Relaxed structures: P-3m1 SrMg2As2(0001) on F-43m AlSb(111)B

4 cells of SrMg2As2(0001) on 4 of AlSb(111)B, with [2-1-10] along [10-1]; the film is strained by −1.0% and −1.0% in the plane and +0.6% along its normal. The learned potential PET-MAD placed the film on the substrate, for up to three pairs of terminations. DFT then relaxed up to 6 Å on each side of the interface, with the rest of the substrate held and the rest of the film rigid, and the same atoms of each slab alone.

The interface (28 Al, 24 As, 24 Mg, 28 Sb and 12 Sr atoms), relaxed in r2SCAN+rVV10:
116
Lattice="8.7189 0 0 4.3594 7.5508 0 0 0 60.48" pbc="T T F"
Sb 4.366 0.295 7.878
Al 8.725 2.696 7.92
Sb 2.45 3.615 7.877
Sb 6.287 3.62 7.878
Al 6.704 6.192 7.918
Al 10.739 6.187 7.925
Sb 4.363 7.543 8.011
Al 4.37 0.004 10.564
Al 2.187 3.78 10.563
Al 6.548 3.781 10.563
Al 0.009 0.005 10.719
Sb 2.207 1.273 11.528
Sb 6.532 1.274 11.527
Sb 4.367 5.019 11.527
Sb 8.728 5.04 11.505
Al 2.18 1.258 14.182
Al 6.539 1.258 14.182
Al 4.359 5.034 14.182
Al 8.719 5.034 14.182
Sb 4.359 2.517 15.072
Sb 8.719 2.517 15.072
Sb 6.539 6.292 15.072
Sb 10.899 6.292 15.072
Al 4.359 2.517 17.741
Al 8.719 2.517 17.741
Al 6.539 6.292 17.741
Al 10.899 6.292 17.741
Sb 0 0 18.631
Sb 4.359 0 18.631
Sb 2.18 3.775 18.631
Sb 6.539 3.775 18.631
Al 0 0 21.301
Al 4.359 0 21.301
Al 2.18 3.775 21.301
Al 6.539 3.775 21.301
Sb 2.18 1.258 22.191
Sb 6.539 1.258 22.191
Sb 4.359 5.034 22.191
Sb 8.719 5.034 22.191
Al 2.18 1.258 24.86
Al 6.539 1.258 24.86
Al 4.359 5.034 24.86
Al 8.719 5.034 24.86
Sb 4.36 2.518 25.558
Sb 8.72 2.527 25.799
Sb 6.548 6.289 25.799
Sb 10.891 6.288 25.801
Al 4.36 2.521 28.127
Al 8.724 2.426 28.497
Al 6.461 6.348 28.497
Al 10.997 6.354 28.499
Sb 4.368 0.074 29.36
Sb 6.487 3.75 29.354
Sb 2.244 3.753 29.358
Sb 0.013 0.011 29.524
Al 4.367 2.528 30.809
Mg 8.72 0.011 32.379
Mg 6.71 3.885 32.404
Mg 10.735 3.883 32.404
Mg 8.721 7.37 32.405
As 4.363 2.529 33.147
As 8.721 2.513 33.264
As 6.527 6.312 33.265
As 10.915 6.312 33.268
Sr 2.138 1.245 35.175
Sr 6.58 1.246 35.178
Sr 8.719 5.045 35.211
Sr 4.359 5.092 35.178
As 4.358 0.022 37.131
As 8.717 0.01 37.147
As 2.188 3.78 37.131
As 6.528 3.78 37.131
Mg 4.357 2.527 37.949
Mg 8.717 2.527 37.949
Mg 6.537 6.302 37.949
Mg 10.897 6.302 37.949
Mg 4.357 0.01 39.85
Mg 8.717 0.01 39.85
Mg 6.537 3.785 39.85
Mg 10.897 3.785 39.85
As 4.357 2.527 40.663
As 8.717 2.527 40.663
As 6.537 6.302 40.663
As 10.897 6.302 40.663
Sr 2.178 1.268 42.616
Sr 6.537 1.268 42.616
Sr 4.357 5.044 42.616
Sr 8.717 5.044 42.616
As 4.357 0.01 44.569
As 8.717 0.01 44.569
As 6.537 3.785 44.569
As 10.897 3.785 44.569
Mg 4.357 2.527 45.382
Mg 8.717 2.527 45.382
Mg 6.537 6.302 45.382
Mg 10.897 6.302 45.382
Mg 4.357 0.01 47.283
Mg 8.717 0.01 47.283
Mg 6.537 3.785 47.283
Mg 10.897 3.785 47.283
As 4.357 2.527 48.096
As 8.717 2.527 48.096
As 6.537 6.302 48.096
As 10.897 6.302 48.096
Sr 2.179 1.272 50.027
Sr 6.538 1.272 50.027
Sr 4.359 5.048 50.027
Sr 8.718 5.048 50.027
As 4.355 0.012 52.047
As 8.714 0.012 52.047
As 6.534 3.787 52.047
As 10.894 3.787 52.047
Mg 4.353 2.53 52.656
Mg 8.713 2.53 52.656
Mg 6.533 6.306 52.656
Mg 10.893 6.306 52.656

The strained slab of P-3m1 SrMg2As2(0001) alone (24 As, 24 Mg and 12 Sr atoms), relaxed in r2SCAN+rVV10:
60
Lattice="8.7189 0 0 4.3594 7.5508 0 0 0 33.6" pbc="T T F"
Mg 4.357 0.015 6.762
Mg 8.716 0.016 6.759
Mg 6.538 3.792 6.761
Mg 10.896 3.792 6.762
As 4.356 2.533 7.372
As 8.717 2.532 7.371
As 6.537 6.308 7.372
As 10.897 6.308 7.371
Sr 2.179 1.273 9.387
Sr 6.539 1.273 9.387
Sr 4.359 5.048 9.387
Sr 8.719 5.048 9.388
As 4.36 0.016 11.318
As 8.72 0.016 11.317
As 6.54 3.791 11.318
As 10.899 3.791 11.318
Mg 4.361 2.533 12.134
Mg 8.721 2.533 12.134
Mg 6.541 6.309 12.134
Mg 10.9 6.309 12.134
Mg 4.361 0.017 14.035
Mg 8.721 0.017 14.035
Mg 6.541 3.792 14.035
Mg 10.9 3.792 14.035
As 4.361 2.534 14.848
As 8.721 2.534 14.848
As 6.541 6.309 14.848
As 10.901 6.309 14.848
Sr 2.182 1.275 16.8
Sr 6.541 1.275 16.8
Sr 4.361 5.05 16.8
Sr 8.721 5.05 16.8
As 4.361 0.017 18.753
As 8.721 0.017 18.753
As 6.541 3.792 18.753
As 10.901 3.792 18.753
Mg 4.361 2.533 19.566
Mg 8.721 2.533 19.566
Mg 6.541 6.309 19.566
Mg 10.9 6.309 19.566
Mg 4.361 0.017 21.468
Mg 8.721 0.017 21.468
Mg 6.541 3.792 21.468
Mg 10.9 3.792 21.468
As 4.361 2.534 22.28
As 8.721 2.534 22.28
As 6.541 6.309 22.28
As 10.901 6.309 22.28
Sr 2.183 1.279 24.212
Sr 6.542 1.279 24.212
Sr 4.362 5.054 24.212
Sr 8.722 5.054 24.212
As 4.359 0.018 26.232
As 8.718 0.018 26.232
As 6.538 3.794 26.232
As 10.898 3.794 26.232
Mg 4.357 2.537 26.841
Mg 8.717 2.537 26.841
Mg 6.537 6.312 26.841
Mg 10.896 6.312 26.841

The interface (28 Al, 24 As, 24 Mg, 28 Sb and 12 Sr atoms), relaxed in r2SCAN+rVV10:
116
Lattice="8.7189 0 0 4.3594 7.5508 0 0 0 61.44" pbc="T T F"
Sb 10.894 6.284 6.96
Al 12.833 7.406 8.647
Al 10.907 4.047 8.662
Al 8.963 7.416 8.658
Sb 2.177 1.253 9.182
Al 6.552 3.776 9.587
Sb 6.549 1.225 9.882
Sb 4.342 5.051 9.883
Sb 8.759 5.056 9.882
Al 2.178 1.259 12.147
Al 6.54 1.268 12.519
Al 4.369 5.029 12.519
Al 8.71 5.028 12.519
Sb 4.359 2.517 13.299
Sb 8.719 2.517 13.299
Sb 6.539 6.292 13.299
Sb 10.899 6.292 13.299
Al 4.359 2.517 15.968
Al 8.719 2.517 15.968
Al 6.539 6.292 15.968
Al 10.899 6.292 15.968
Sb 0 0 16.858
Sb 4.359 0 16.858
Sb 2.18 3.775 16.858
Sb 6.539 3.775 16.858
Al 0 0 19.528
Al 4.359 0 19.528
Al 2.18 3.775 19.528
Al 6.539 3.775 19.528
Sb 2.18 1.258 20.417
Sb 6.539 1.258 20.417
Sb 4.359 5.034 20.417
Sb 8.719 5.034 20.417
Al 2.18 1.258 23.087
Al 6.539 1.258 23.087
Al 4.359 5.034 23.087
Al 8.719 5.034 23.087
Sb 4.359 2.517 23.977
Sb 8.719 2.517 23.977
Sb 6.539 6.292 23.977
Sb 10.899 6.292 23.977
Al 10.905 6.299 26.636
Al 4.368 2.525 26.652
Al 8.712 2.528 26.652
Al 6.543 6.286 26.652
Sb 0.015 0.012 27.539
Sb 4.355 0.009 27.536
Sb 2.182 3.773 27.536
Sb 6.539 3.779 27.516
Al 10.89 4.563 30.076
Al 9.392 7.159 30.076
Al 12.38 7.153 30.067
Al 6.531 3.776 30.164
Sb 6.537 1.376 31.316
Sb 4.455 4.981 31.316
Sb 8.608 4.976 31.322
Mg 6.517 1.224 34.22
Mg 4.312 5.045 34.22
Mg 8.722 5.044 34.226
Mg 2.155 1.252 34.369
As 4.322 2.503 35.061
As 8.678 2.506 35.058
As 6.502 6.275 35.058
As 10.861 6.279 35.109
Sr 6.5 3.761 36.978
Sr 10.859 3.772 37.006
Sr 8.689 7.531 37.006
Sr 13.031 7.532 37.004
As 2.142 1.245 38.992
As 6.501 1.247 38.995
As 4.324 5.019 38.995
As 8.679 5.019 38.995
Mg 4.318 2.501 39.796
Mg 8.677 2.501 39.796
Mg 6.497 6.277 39.796
Mg 10.857 6.277 39.796
Mg 2.138 1.243 41.697
Mg 6.497 1.243 41.697
Mg 4.318 5.018 41.697
Mg 8.677 5.018 41.697
As 4.318 2.501 42.51
As 8.677 2.501 42.51
As 6.497 6.277 42.51
As 10.857 6.277 42.51
Sr 6.497 3.76 44.463
Sr 10.857 3.76 44.463
Sr 8.677 7.535 44.463
Sr 13.037 7.535 44.463
As 2.138 1.243 46.415
As 6.498 1.243 46.415
As 4.318 5.018 46.415
As 8.677 5.018 46.415
Mg 4.318 2.501 47.228
Mg 8.677 2.501 47.228
Mg 6.497 6.277 47.228
Mg 10.857 6.277 47.228
Mg 2.138 1.243 49.13
Mg 6.497 1.243 49.13
Mg 4.318 5.018 49.13
Mg 8.677 5.018 49.13
As 4.318 2.501 49.942
As 8.677 2.501 49.942
As 6.497 6.277 49.942
As 10.857 6.277 49.942
Sr 6.498 3.756 51.874
Sr 10.858 3.756 51.874
Sr 8.678 7.531 51.874
Sr 13.038 7.531 51.874
As 2.135 1.241 53.894
As 6.495 1.241 53.894
As 4.315 5.016 53.894
As 8.674 5.016 53.894
Mg 4.314 2.498 54.503
Mg 8.673 2.498 54.503
Mg 6.493 6.273 54.503
Mg 10.853 6.273 54.503
